Relaxed structures: P4/nmm LaOF(100) on Fm-3m ThO2(110)

1 cell of LaOF(100) on 1 of ThO2(110), with [010] along [1-10]; the film is strained by −2.6% and −3.6% in the plane and +3.1% along its normal. The learned potential PET-MAD placed the film on the substrate, for up to three pairs of terminations. DFT then relaxed up to 6 Å on each side of the interface, with the rest of the substrate held and the rest of the film rigid, and the same atoms of each slab alone.

The interface (9 F, 9 La, 29 O and 10 Th atoms), relaxed in r2SCAN+rVV10:
57
Lattice="3.9524 0 0 0 5.5896 0 0 0 50.4" pbc="T T F"
O 0 1.472 6.975
O 0 4.104 6.978
Th 1.982 2.789 7.081
Th 0.002 5.585 8.752
O 1.979 1.411 8.876
O 1.977 4.168 8.877
O 3.952 4.188 10.849
O 3.951 1.395 10.851
Th 1.978 2.793 10.87
Th 0 0 12.82
O 1.976 1.397 12.82
O 1.976 4.192 12.82
O 0 1.397 14.797
Th 1.976 2.795 14.797
O 0 4.192 14.797
Th 0 0 16.773
O 1.976 1.397 16.773
O 1.976 4.192 16.773
O 0 1.397 18.749
Th 1.976 2.795 18.749
O 0 4.192 18.749
Th 0.001 0.003 20.717
O 1.976 1.397 20.723
O 1.976 4.192 20.724
O 0 1.413 22.699
Th 1.977 2.806 22.713
O 0.001 4.21 22.697
Th 0.001 0.014 24.637
O 1.977 4.259 24.605
O 1.977 1.421 24.714
O 0.001 4.335 26.632
La 1.977 3 26.666
F 0.001 1.455 26.791
F 1.978 1.436 28.807
O 1.978 4.178 28.788
La 0.001 5.441 28.806
F 0.002 1.41 30.886
La 1.978 2.996 30.881
O 0.002 4.258 30.885
F 1.978 1.44 32.977
O 1.979 4.186 32.976
La 0.001 5.436 32.975
F 0.003 1.421 35.068
La 1.978 3.014 35.069
O 0.001 4.264 35.068
F 1.978 1.44 37.16
O 1.979 4.186 37.158
La 0.001 5.436 37.158
La 1.977 3.004 39.23
F 0.003 1.413 39.255
O 0.001 4.263 39.256
F 1.979 1.427 41.331
O 1.978 4.143 41.357
La 0.001 5.423 41.399
F 0.005 1.415 43.322
La 1.979 2.98 43.34
O 0.001 4.156 43.424

The strained slab of P4/nmm LaOF(100) alone (9 F, 9 La and 9 O atoms), relaxed in r2SCAN+rVV10:
27
Lattice="3.9524 0 0 0 5.5896 0 0 0 30.24" pbc="T T F"
F 0.007 1.423 6.837
O 0.007 4.148 6.785
La 1.983 2.984 6.889
O 1.983 4.155 8.841
La 0.007 5.435 8.781
F 1.983 1.433 8.865
F 0.007 1.421 10.934
O 0.007 4.268 10.934
La 1.983 3.004 10.96
F 1.983 1.453 13.028
O 1.984 4.199 13.027
La 0.006 5.448 13.026
F 0.008 1.434 15.119
La 1.983 3.027 15.12
O 0.006 4.277 15.119
F 1.983 1.453 17.211
O 1.984 4.199 17.21
La 0.006 5.448 17.209
F 0.008 1.425 19.306
La 1.982 3.017 19.281
O 0.006 4.276 19.307
F 1.984 1.44 21.382
O 1.983 4.155 21.408
La 0.006 5.435 21.45
F 0.01 1.428 23.373
La 1.984 2.993 23.391
O 0.006 4.169 23.475
